Relaxed point defects in Ca2TiO4 (I4/mmm)

Each is one defect in a periodic cell, named by the atoms that it adds and removes. Nearby atoms may have rearranged, and its site needn't be the most stable one. Unless it was free, the lattice is the bulk crystal's, which may come from another functional.

One interstitial K atom (Ca18KO36Ti9, charge +1), loosely relaxed in r2SCAN:
64
Lattice="-5.7264 -5.7264 -5.9436 -5.7264 5.7264 -5.9436 5.7264 -5.7264 -5.9436" pbc="T T T"
O -5.844 -5.513 -15.912
O -7.678 -3.763 -13.888
O -3.643 -3.732 -13.793
Ca -1.95 -9.372 -13.667
Ca -5.862 -5.575 -13.652
Ca -1.921 -5.568 -13.698
Ca -9.518 -1.886 -13.689
Ca -5.793 -1.878 -13.692
Ca -1.929 -1.918 -13.689
O -0.189 -9.551 -12.057
O -1.941 -7.477 -12.074
O -5.761 -3.66 -12.076
Ti -3.879 -7.571 -11.994
O -4.124 -5.737 -11.969
Ti -7.659 -3.744 -11.906
O -5.732 -0.017 -11.882
Ti -3.827 -3.81 -11.848
Ti -0.038 -3.81 -11.844
O -7.684 -1.86 -11.655
O -3.663 -1.925 -11.677
O -0.221 -1.927 -11.676
O -1.942 -4.201 -11.596
Ca -1.939 -9.467 -10.228
Ca -1.913 -6.19 -10.208
Ca -5.716 -1.957 -10.237
Ca -1.941 -1.261 -10.17
O -0.109 -7.73 -10.026
O -3.762 0.214 -9.964
O -7.654 0.399 -10.024
O -4.262 -3.924 -9.92
O 0.374 -3.927 -9.915
K -1.942 -3.735 -9.063
O -1.933 -6.1 -7.965
O -5.758 -1.913 -8.009
O 1.869 -1.929 -8.003
O -1.931 -1.474 -7.978
O 1.762 -5.911 -7.943
O -5.948 1.989 -7.851
Ca -4.248 -3.878 -7.671
Ca 0.364 -3.863 -7.661
Ca -3.748 0.145 -7.705
O -1.932 -3.838 -6.51
O 3.786 -5.718 -6.17
O 2.016 -3.82 -6.093
Ti -5.711 -1.858 -6.058
Ti -1.934 -1.924 -6.055
O -3.848 2.047 -6.114
Ti -1.933 -5.657 -5.991
Ti 1.895 -5.712 -6.018
O -3.839 -2.136 -6.016
O -0.04 -2.127 -5.987
O -5.506 -0.018 -6.011
O -3.871 -5.718 -5.934
O -1.941 0.019 -5.911
Ca -3.896 3.772 -4.288
Ca -3.844 -3.783 -4.196
Ca 0.003 -3.799 -4.199
Ca -3.761 0.027 -4.248
Ca -0.107 0.022 -4.249
O -1.955 -2.002 -4.099
O 1.974 -1.98 -4.08
O -1.931 1.799 -3.995
O 0.092 -0.211 -1.997
Ti -0.04 0.013 -0.071

N in place of one O atom (Ca18NO35Ti9, charge -1), loosely relaxed in r2SCAN:
63
Lattice="-5.7264 -5.7264 -5.9436 -5.7264 5.7264 -5.9436 5.7264 -5.7264 -5.9436" pbc="T T T"
Ti -5.753 -5.663 -17.588
O -3.424 -7.607 -13.881
O -7.345 -3.768 -13.937
O -3.897 -3.758 -13.842
Ca -1.82 -9.551 -13.645
Ca -1.767 -5.841 -13.613
Ca -5.715 -5.566 -13.613
Ca -5.717 -2.01 -13.612
Ca -1.76 -1.781 -13.626
Ca -9.564 -1.701 -13.592
O -7.6 -1.909 -11.967
O -3.846 -5.729 -11.923
Ti -3.825 -3.812 -11.852
O -5.745 -3.833 -11.789
O -3.872 -1.911 -11.776
Ti -7.631 -0.021 -11.834
O -1.917 -7.558 -11.701
O -1.929 -3.82 -11.709
O -1.919 -0.086 -11.69
Ti -0.029 -7.689 -11.643
O -9.508 -0.017 -11.645
N 0.014 -9.543 -11.416
Ca -5.67 -5.712 -10.113
Ca -1.986 -5.713 -10.133
Ca -1.907 -1.954 -10.14
Ca -5.706 -1.929 -10.116
O -3.907 -3.915 -9.895
O 0.165 -3.814 -9.943
O -7.34 -0.081 -9.935
O -3.996 0.111 -9.904
O -0.03 -7.132 -9.802
O -0.013 -0.491 -9.788
O 2.243 -5.826 -7.904
O -2.172 -5.57 -7.884
O -2.204 -2.124 -7.908
O -6.113 1.928 -7.949
O -5.721 -5.576 -7.805
O -5.711 -2.076 -7.824
Ca -0.296 -3.833 -7.723
Ca -3.851 -0.232 -7.656
Ca -3.926 -3.826 -7.634
O 0.015 -5.723 -6.268
O 0.016 -1.91 -6.32
O -3.81 1.913 -6.278
Ti 1.892 -1.907 -6.094
O -5.632 0.021 -6.113
O -1.889 -0.006 -6.131
Ti -5.756 1.906 -6.074
O -5.637 3.795 -6.085
Ti 1.894 -5.731 -6.038
O 1.952 -3.819 -6.021
Ti -1.944 1.906 -6.009
Ti -1.903 -1.884 -5.914
O -1.829 -3.815 -5.785
O -3.779 -1.888 -5.696
Ca -3.629 -3.81 -4.192
Ca 0.055 -3.813 -4.187
Ca 3.547 -3.803 -4.199
Ca -3.904 0.106 -4.191
Ca -3.902 3.7 -4.204
O -2.092 1.867 -4.067
O 1.729 -1.948 -3.982
O -1.603 -1.788 -4.02

N in place of one O atom (Ca18NO35Ti9, charge +1), loosely relaxed in r2SCAN:
63
Lattice="-5.7264 -5.7264 -5.9436 -5.7264 5.7264 -5.9436 5.7264 -5.7264 -5.9436" pbc="T T T"
O -3.784 -3.829 -13.885
Ca -5.723 -1.81 -13.752
Ca -1.875 -5.778 -13.621
Ca -9.294 -1.962 -13.618
Ca -2.162 -1.965 -13.618
Ti -7.578 -3.817 -11.973
Ti -3.876 -3.819 -11.974
O -7.392 -1.911 -12.001
O -4.061 -1.911 -11.992
O -9.537 -0.292 -11.951
O -1.919 -0.289 -11.955
O -3.938 -5.743 -11.924
O -1.938 -3.779 -11.915
Ti -0.001 -0.179 -11.864
Ti -0.001 -7.6 -11.836
O -1.927 -7.485 -11.794
O -5.727 -3.909 -11.776
Ti -7.613 0.015 -11.832
Ti -3.843 0.015 -11.83
O -0.003 -5.692 -11.447
Ca -2.077 -5.589 -10.192
O 0.001 -3.311 -10.061
Ca -9.416 -1.995 -10.12
Ca -2.039 -1.997 -10.121
Ca -5.731 -1.914 -10.127
O -0.003 -8.209 -9.999
Ca -5.723 -5.571 -10.037
O -0.003 -0.049 -9.98
O -3.75 -3.799 -9.919
O -7.741 -0.206 -9.926
O -3.711 -0.203 -9.924
O -1.763 -5.645 -7.933
O 1.758 -5.646 -7.935
O -1.917 -1.974 -7.857
O 1.913 -1.984 -7.857
O -5.727 1.387 -7.897
O -1.95 1.886 -7.942
Ca -0.002 -3.799 -7.776
O -5.727 -1.737 -7.831
Ca -3.656 -3.667 -7.657
Ca 3.657 -3.668 -7.656
Ca -0.004 -0.23 -7.67
Ca -3.851 -0.053 -7.674
O -5.726 -4.745 -7.625
O -5.728 3.79 -6.756
N -5.726 -3.99 -6.304
O -0.002 -2.19 -6.009
O -1.789 -0.016 -5.971
Ti -5.728 1.962 -6.024
O -3.79 1.95 -5.97
O -0.001 -5.448 -5.803
O -2.171 -3.833 -5.756
O 2.167 -3.832 -5.756
Ti -1.894 -1.913 -5.839
Ti 1.89 -1.911 -5.843
O -3.802 -1.759 -5.846
Ca -3.656 0.138 -4.25
Ca -3.95 -4.006 -4.221
Ca 3.946 -4.008 -4.222
Ca -0.003 -3.714 -4.114
O -1.978 1.926 -3.975
O -1.683 -1.726 -3.907
O 1.685 -1.725 -3.909

N in place of one O atom (Ca18NO35Ti9, atomic moments summing to 0.7 μB), loosely relaxed in r2SCAN:
63
Lattice="-5.7264 -5.7264 -5.9436 -5.7264 5.7264 -5.9436 5.7264 -5.7264 -5.9436" pbc="T T T"
O -5.748 -5.307 -15.885
O -4.028 -3.737 -13.755
Ca -5.729 -5.704 -13.681
O -7.403 -3.75 -13.749
Ca -5.734 -1.891 -13.666
Ca -2.195 -5.611 -13.596
Ca -2.053 -1.969 -13.631
Ca -9.488 -1.918 -13.631
O -1.914 -7.334 -12.033
O -1.949 -3.804 -12.038
O -4.044 -5.733 -11.888
O -1.916 -0.26 -11.899
O -9.523 -0.247 -11.826
Ti -0.014 -0.078 -11.807
Ti -7.559 -3.829 -11.736
Ti -3.913 -3.833 -11.715
O -7.409 -1.896 -11.7
O -4.012 -1.892 -11.702
O 0.011 -1.965 -11.39
O -5.724 -3.824 -11.188
Ca -1.984 -2.013 -10.185
Ca -1.864 -9.457 -10.132
O 0.001 -7.521 -10.084
Ca -1.884 -5.763 -10.145
Ca -5.722 -1.653 -10.07
O -3.668 -7.669 -9.963
O 0 -4.266 -10.044
O -3.369 -3.913 -9.87
O -7.536 0.172 -9.868
O -3.882 0.168 -9.88
O -5.734 -2.44 -7.996
O -1.675 -1.822 -7.952
O -1.89 -5.915 -7.867
O 1.869 -5.924 -7.879
O -5.675 -5.747 -7.869
O 1.679 -1.814 -7.945
O -5.745 2.532 -7.902
Ca -0.039 -3.782 -7.777
Ca -3.934 -3.982 -7.724
Ca 3.947 -4.01 -7.732
Ca -3.534 0.123 -7.659
O -5.713 0.082 -6.668
O -2.23 -3.818 -6.086
O 2.276 -3.818 -6.086
Ti -5.738 -1.856 -6.122
O -3.805 -1.622 -6.108
Ti -5.739 1.893 -6.066
O -3.771 1.94 -6.113
Ti 1.899 -5.701 -5.962
O 0.007 -5.403 -5.962
Ti -1.933 -1.952 -5.993
Ti 1.913 -1.963 -5.997
O -1.664 -0.008 -5.952
Ti -1.923 -5.717 -5.949
N -5.721 -3.808 -5.948
O 0.006 -2.224 -5.795
Ca -3.876 -3.75 -4.197
Ca -0.004 -0.294 -4.201
Ca -3.867 -0.041 -4.203
Ca -3.749 3.681 -4.227
Ca -0.016 -3.857 -4.095
O -2.058 -1.946 -4.025
O -2.355 1.787 -3.933

N in place of one O atom (Ca18NO35Ti9, charge +3), loosely relaxed in r2SCAN:
63
Lattice="-5.7264 -5.7264 -5.9436 -5.7264 5.7264 -5.9436 5.7264 -5.7264 -5.9436" pbc="T T T"
O -5.725 -4.58 -16.025
O -3.977 -7.322 -13.953
O -7.579 -3.706 -13.77
O -3.874 -3.706 -13.771
Ca -5.727 -5.569 -13.738
Ca -2.24 -5.634 -13.649
Ca -9.418 -1.986 -13.608
Ca -5.725 -1.975 -13.616
Ca -2.032 -1.992 -13.608
O -1.924 -7.425 -12.006
O -1.903 -3.975 -11.952
O -4.13 -5.683 -11.895
O -5.725 -0.138 -11.949
Ti -7.569 -3.843 -11.77
Ti -3.881 -3.843 -11.771
Ti -7.659 -0.061 -11.81
Ti -3.791 -0.06 -11.811
Ti 0.002 -0.145 -11.832
O -5.726 -3.4 -11.665
O -7.886 -1.889 -11.605
O -3.566 -1.888 -11.607
O 0 -1.896 -11.427
N 0.001 -9.113 -10.863
Ca -2.041 -5.824 -10.142
Ca -1.864 -2.367 -10.103
O 0.001 -7.903 -10.017
O -3.793 -7.624 -9.979
O -0.001 -4.24 -9.995
Ca -5.724 -1.695 -10.034
O -3.567 -3.999 -9.87
O -7.425 0.285 -9.896
O -4.025 0.286 -9.897
O -1.748 -1.599 -8.009
O -5.726 -2.698 -7.897
O -1.974 -5.947 -7.848
O 1.981 -5.947 -7.848
O -5.724 2.505 -7.831
Ca -3.804 -4.084 -7.682
Ca 0.001 -4.119 -7.67
Ca 3.805 -4.082 -7.682
Ca -3.483 0.092 -7.706
O -5.725 -0.048 -6.789
Ti -5.726 -1.875 -6.305
O -1.953 -3.807 -6.2
O 1.955 -3.807 -6.199
Ti -1.851 -1.928 -6.113
Ti 1.853 -1.928 -6.114
O -3.801 -1.701 -6.064
Ti -5.726 1.739 -6.137
O -1.595 0.043 -5.952
O -3.822 1.753 -6.01
O 0.001 -2.106 -5.896
O -3.883 -5.523 -5.755
O 3.887 -5.523 -5.757
Ca -3.495 -3.685 -4.195
Ca 3.497 -3.685 -4.196
Ca 0 -0.301 -4.153
Ca -3.687 -0.099 -4.199
Ca -3.862 3.358 -4.158
Ca 0 -3.745 -4.129
O -1.933 -1.896 -4.035
O -2.159 1.725 -3.928
O 0 -0.01 -1.788

N in place of one O atom (Ca18NO35Ti9, charge +2, atomic moments summing to 0.7 μB), loosely relaxed in r2SCAN:
63
Lattice="-5.7264 -5.7264 -5.9436 -5.7264 5.7264 -5.9436 5.7264 -5.7264 -5.9436" pbc="T T T"
O -7.469 -3.687 -13.834
O -3.981 -3.685 -13.834
Ca -1.79 -5.78 -13.685
Ca -5.727 -1.89 -13.723
Ca -9.177 -1.845 -13.594
Ca -2.279 -1.846 -13.593
O -3.484 -5.738 -12.041
O -1.903 -3.608 -12.005
O -1.91 -7.899 -11.921
Ti -3.829 -3.866 -11.939
Ti -3.812 -7.594 -11.844
O -7.412 -1.932 -11.809
O -4.042 -1.932 -11.808
O -5.726 -4.199 -11.693
O -0.001 -5.742 -11.643
Ti -7.551 -0.022 -11.629
Ti -3.903 -0.021 -11.627
O -5.727 -0.007 -11.105
Ca -1.917 -5.596 -10.157
O -0.002 -8.127 -10.065
O -0.001 -3.529 -10.083
Ca -5.727 -2.256 -10.058
Ca -1.936 -2.031 -10.101
O -0.001 -0.186 -10.061
O -3.852 -7.419 -9.865
O -3.633 -3.898 -9.923
O -8.182 -0.071 -9.875
O -3.273 -0.071 -9.873
O -5.727 1.432 -7.965
O -5.729 -1.601 -7.918
O -1.647 -5.697 -7.834
O 1.646 -5.698 -7.832
O -5.728 -4.552 -7.825
O -1.745 -2.08 -7.845
O 1.744 -2.081 -7.845
Ca -3.381 -3.874 -7.663
Ca 3.377 -3.875 -7.662
Ca -0.001 -3.824 -7.711
Ca -3.939 -0.057 -7.741
Ca -0.006 -0.106 -7.705
O -5.727 3.882 -6.797
N -5.728 -3.997 -6.585
O -3.812 -5.733 -6.171
O 3.811 -5.734 -6.17
O -2.242 -0.011 -6.096
Ti -5.728 1.996 -6.136
O -3.825 2.118 -6.063
O -3.819 -2.172 -5.979
Ti -5.728 -1.9 -6.003
Ti -1.9 1.861 -5.994
Ti -1.918 -1.868 -5.9
Ti -5.727 5.563 -5.947
O -1.735 -3.819 -5.753
O 1.733 -3.818 -5.75
O -0.001 -1.596 -5.825
Ca -3.846 -3.855 -4.203
Ca 3.842 -3.857 -4.203
Ca -3.812 0.13 -4.212
Ca -3.793 3.694 -4.157
Ca 0 -3.529 -4.12
Ca -0.002 -0.034 -4.018
O -2.095 1.826 -3.979
O -1.878 -1.696 -3.921

Na in place of one Ca atom (Ca17NaO36Ti9, charge -1), loosely relaxed in r2SCAN:
63
Lattice="-5.7264 -5.7264 -5.9436 -5.7264 5.7264 -5.9436 5.7264 -5.7264 -5.9436" pbc="T T T"
O -3.513 -7.924 -13.881
O -7.894 -3.487 -13.876
O -3.559 -3.493 -13.875
Na -5.728 -5.723 -13.654
Ca -1.846 -1.855 -13.651
Ca -1.748 -5.75 -13.628
Ca -5.736 -1.777 -13.624
O -3.753 -5.721 -12.18
O -5.724 -3.773 -12.142
Ti -3.818 -3.818 -12.056
O -1.906 -7.604 -11.723
Ti -0.005 -7.648 -11.725
O -1.908 -3.816 -11.734
Ti -0.006 -3.82 -11.736
O -7.604 -1.906 -11.699
O -3.839 -1.908 -11.694
Ti -7.644 -0.005 -11.726
Ti -3.82 -0.007 -11.728
O 0.004 -5.725 -11.549
O -5.725 0.014 -11.514
Ca -2.198 -5.722 -10.154
Ca -5.729 -2.203 -10.158
Ca -1.886 -1.882 -10.13
O -4.001 -7.447 -9.975
O -3.997 -4.019 -9.971
O 0 -0.006 -10.005
O 0.004 -8.015 -9.861
O 0.002 -3.449 -9.86
O -8.036 0.014 -9.853
O -3.425 0.018 -9.849
O -1.706 -5.736 -7.872
O 1.704 -5.737 -7.866
O -2.204 -2.211 -7.937
O -5.728 -1.727 -7.887
O -5.73 1.711 -7.883
Ca -0.012 -3.982 -7.679
Ca -3.884 -3.884 -7.711
Ca 3.875 -3.889 -7.708
Ca -3.989 -0.02 -7.678
Ca -3.879 3.879 -7.711
O 0.004 -1.938 -6.228
O -1.951 0.004 -6.24
O -3.805 -5.718 -6.116
O 3.811 -5.73 -6.105
O -5.724 -3.809 -6.108
Ti -1.917 -1.919 -6.115
Ti 1.908 -1.917 -6.116
Ti -1.92 1.907 -6.111
O -5.71 3.809 -6.109
O -1.874 -3.813 -5.779
O 1.898 -3.813 -5.786
O -3.815 -1.876 -5.785
O -3.814 1.897 -5.793
Ca -0.004 -0.004 -4.288
Ca -3.839 -3.841 -4.19
Ca 3.832 -3.839 -4.187
Ca 0.004 -3.537 -4.213
Ca -3.539 0.002 -4.207
Ca -3.85 3.842 -4.189
O -1.73 -1.72 -4.031
O -1.737 1.709 -4.027
O -0.006 -0.001 -2.036
Ti -0.003 -0.007 -0.035

Na in place of one Ca atom (Ca17NaO36Ti9, charge +1), loosely relaxed in r2SCAN:
63
Lattice="-5.7264 -5.7264 -5.9436 -5.7264 5.7264 -5.9436 5.7264 -5.7264 -5.9436" pbc="T T T"
O -3.618 -7.672 -13.932
O -3.876 -3.661 -13.925
O -7.671 -3.589 -13.874
Ca -1.952 -9.497 -13.676
Ca -1.939 -5.864 -13.67
Ca -9.453 -1.952 -13.673
Ca -5.748 -2.015 -13.695
Ca -1.923 -1.915 -13.639
Na -5.567 -5.62 -13.519
O -1.888 -3.824 -12.055
Ti -3.804 -7.614 -11.951
O -3.75 -5.716 -11.989
Ti -3.807 -3.827 -12.006
O -1.877 -7.676 -11.851
Ti -7.588 -3.824 -11.898
O -5.708 -3.8 -11.849
O -7.626 -1.877 -11.788
O -3.789 -1.903 -11.844
O 0.005 -1.829 -11.637
O -1.856 0.03 -11.621
O -9.584 0.006 -11.442
O 0.025 -9.592 -11.325
Ca -1.948 -2.16 -10.323
Ca -5.542 -5.638 -10.168
Ca -1.888 -5.698 -10.144
Ca -5.695 -1.832 -10.144
O -0.035 -4.002 -9.973
O -3.735 -3.911 -9.986
O -4.142 0.094 -9.978
O 0.023 -7.193 -9.947
O -7.318 0.167 -9.949
O -1.497 -0.749 -8.693
O -1.989 -2.009 -8.014
O -2.312 -5.768 -7.867
O 2.276 -5.758 -7.909
O -5.728 -2.299 -7.855
O -5.668 2.349 -7.923
O -5.642 -5.577 -7.827
Ca -3.564 -0.041 -7.773
Ca -3.777 -3.787 -7.742
Ca -0.002 -3.697 -7.71
O 0 -5.745 -6.361
O -5.68 -0.003 -6.353
O -1.897 -3.777 -6.104
O 0.014 -1.875 -6.111
Ti -5.69 1.878 -6.107
Ti -5.704 -5.694 -6.021
Ti -1.89 -5.721 -5.981
Ti 1.908 -5.728 -6.012
O 1.887 -3.809 -6.012
O -1.952 0.001 -5.988
O -3.81 1.933 -5.981
O -3.782 -1.952 -5.927
Ti -5.685 -1.929 -5.906
Ti -1.836 -1.863 -5.821
Ca -3.6 -3.747 -4.253
Ca -3.758 3.642 -4.28
Ca 0.055 -3.823 -4.197
Ca 3.648 -3.776 -4.244
Ca -3.884 0.097 -4.211
O 1.846 -1.872 -4.058
O -1.786 -1.978 -3.993
O -1.965 1.877 -4.022

Na in place of one Ca atom (Ca17NaO36Ti9, charge +2, atomic moments summing to 0.9 μB), loosely relaxed in r2SCAN:
63
Lattice="-5.7264 -5.7264 -5.9436 -5.7264 5.7264 -5.9436 5.7264 -5.7264 -5.9436" pbc="T T T"
O -3.63 -7.692 -13.938
O -3.917 -3.672 -13.942
O -7.644 -3.577 -13.869
Ca -1.915 -9.483 -13.67
Ca -1.893 -5.882 -13.667
Ca -5.785 -1.981 -13.688
Ca -9.454 -1.945 -13.664
Ca -1.879 -1.919 -13.654
Na -5.647 -5.6 -13.521
Ti -3.817 -3.836 -12.06
O -1.893 -3.806 -12.085
Ti -3.812 -7.616 -11.96
O -3.74 -5.719 -12.001
Ti -7.583 -3.825 -11.891
O -3.793 -1.906 -11.855
O -1.884 -7.688 -11.829
Ti 0.029 -7.667 -11.822
O -5.703 -3.812 -11.836
O -7.6 -1.879 -11.753
O 0.007 -1.831 -11.623
O -1.852 0.009 -11.637
O -9.572 0.007 -11.489
O 0.021 -9.606 -11.34
Ca -1.975 -2.2 -10.365
Ca -1.894 -5.705 -10.153
Ca -5.533 -5.636 -10.174
Ca -5.64 -1.874 -10.15
O -0.057 -3.976 -9.964
O -3.705 -3.895 -9.975
O 0.075 -7.223 -9.95
O -4.035 0.074 -9.903
O -7.344 0.229 -9.945
O -1.706 -0.69 -8.719
O -1.922 -1.913 -8.074
O -2.216 -5.817 -7.869
O 2.263 -5.737 -7.911
O -5.751 -2.254 -7.862
O -5.631 2.298 -7.912
O -5.643 -5.594 -7.841
Ca -3.805 -3.816 -7.729
Ca 0.053 -3.776 -7.699
Ca -3.756 0.069 -7.66
O -5.707 0.001 -6.272
O 0.03 -5.745 -6.242
O -1.884 -3.76 -6.18
O 0.004 -1.876 -6.151
Ti 1.947 -5.741 -6.063
Ti -5.701 1.889 -6.063
Ti -5.696 -5.698 -6.036
Ti -1.878 -5.718 -5.962
O 1.883 -3.822 -5.979
O -3.776 -1.943 -6.006
O -1.957 -0.005 -6.025
O -3.809 1.913 -5.969
Ti -1.843 -1.861 -5.816
Ca -3.593 -3.742 -4.255
Ca -3.738 3.636 -4.287
Ca 0.08 -3.803 -4.199
Ca 3.616 -3.797 -4.227
Ca -3.858 0.097 -4.21
O 1.806 -1.853 -4.061
O -1.796 -1.983 -4
O -1.963 1.838 -4.018

One interstitial He atom (Ca4HeO8Ti2), relaxed in r2SCAN with the lattice free:
15
Lattice="-3.9086 3.8817 0 7.7948 -0.0223 0 -5.8628 5.8226 -5.8545" pbc="T T T"
O -1.971 7.747 -5.592
Ca -7.626 7.742 -4.212
Ca -4.111 7.774 -4.212
O -2.028 5.443 -3.99
O -5.8 6.191 -3.99
He 1.938 3.865 -3.214
O 3.896 3.509 -1.962
O -0.021 4.221 -1.962
Ca 2.086 1.875 -1.752
Ca 5.697 1.973 -1.752
O -0.006 1.935 -0.39
O -1.96 3.876 -0.082
Ti -0.014 3.878 -0.061
Ti 3.889 3.852 -0.061
O 1.938 3.865 -0.015

One Ti vacancy (Ca18O36Ti8), relaxed in r2SCAN:
62
Lattice="-5.7264 -5.7264 -5.9436 -5.7264 5.7264 -5.9436 5.7264 5.7264 -5.9436" pbc="T T T"
O -5.18 5.818 -15.823
O -7.535 3.871 -13.953
O -4.184 3.79 -13.873
Ca -5.734 1.968 -13.697
Ca -9.297 2.063 -13.708
Ca -1.989 6.152 -13.707
Ca -5.714 5.734 -13.545
O -1.922 3.371 -12.068
Ti -3.791 3.798 -12.009
O -3.666 5.718 -12.048
O -9.784 0.45 -11.948
O -7.401 1.895 -11.885
O -4.206 1.889 -11.924
Ti -3.819 0.058 -11.753
Ti -7.573 3.844 -11.792
O -5.712 3.979 -11.716
O -1.873 7.676 -11.681
O 0.25 9.406 -11.594
O -2.055 0.292 -11.481
O 0.448 0.681 -11.2
Ca -1.584 9.813 -10.31
Ca -5.646 2.077 -10.077
Ca -2.017 2.156 -10.069
O -0.04 3.557 -10.097
Ca -1.992 5.767 -10.127
O -7.692 -0.154 -9.984
O -3.682 3.819 -9.955
O 0.089 7.098 -9.951
O -3.92 7.351 -9.927
O -4.329 0.09 -9.838
O -1.759 1.584 -7.937
O -5.986 2.133 -7.859
O 2.017 2.105 -7.852
O -2.237 5.867 -7.879
O -5.644 -2.626 -7.839
Ca 0.29 3.732 -7.769
O 2.043 5.558 -7.811
Ca -3.577 -0.059 -7.719
Ca 3.858 3.912 -7.677
Ca -4.254 4.294 -7.633
O -5.958 -0.158 -6.368
O -3.827 -1.962 -6.055
Ti -5.764 -1.887 -6.104
O -3.834 1.531 -6.094
O -2.372 3.812 -6.144
O -0.108 5.329 -6.146
Ti -1.961 1.982 -6.045
O -0.008 2.103 -5.957
Ti -1.843 5.704 -6.003
O -1.834 -0.008 -5.852
Ti -5.662 1.92 -5.922
Ti 1.977 1.999 -5.809
O 2.07 3.845 -5.629
Ca 0.043 0.121 -4.311
Ca -3.725 -3.663 -4.191
Ca -3.667 0.082 -4.163
Ca -3.667 3.853 -4.16
Ca -0.036 3.824 -4.12
O -2.114 -2.01 -4.005
O -2.022 2.012 -4.049
O -0.351 -0.235 -2.244
Ca -1.678 1.507 -1.745
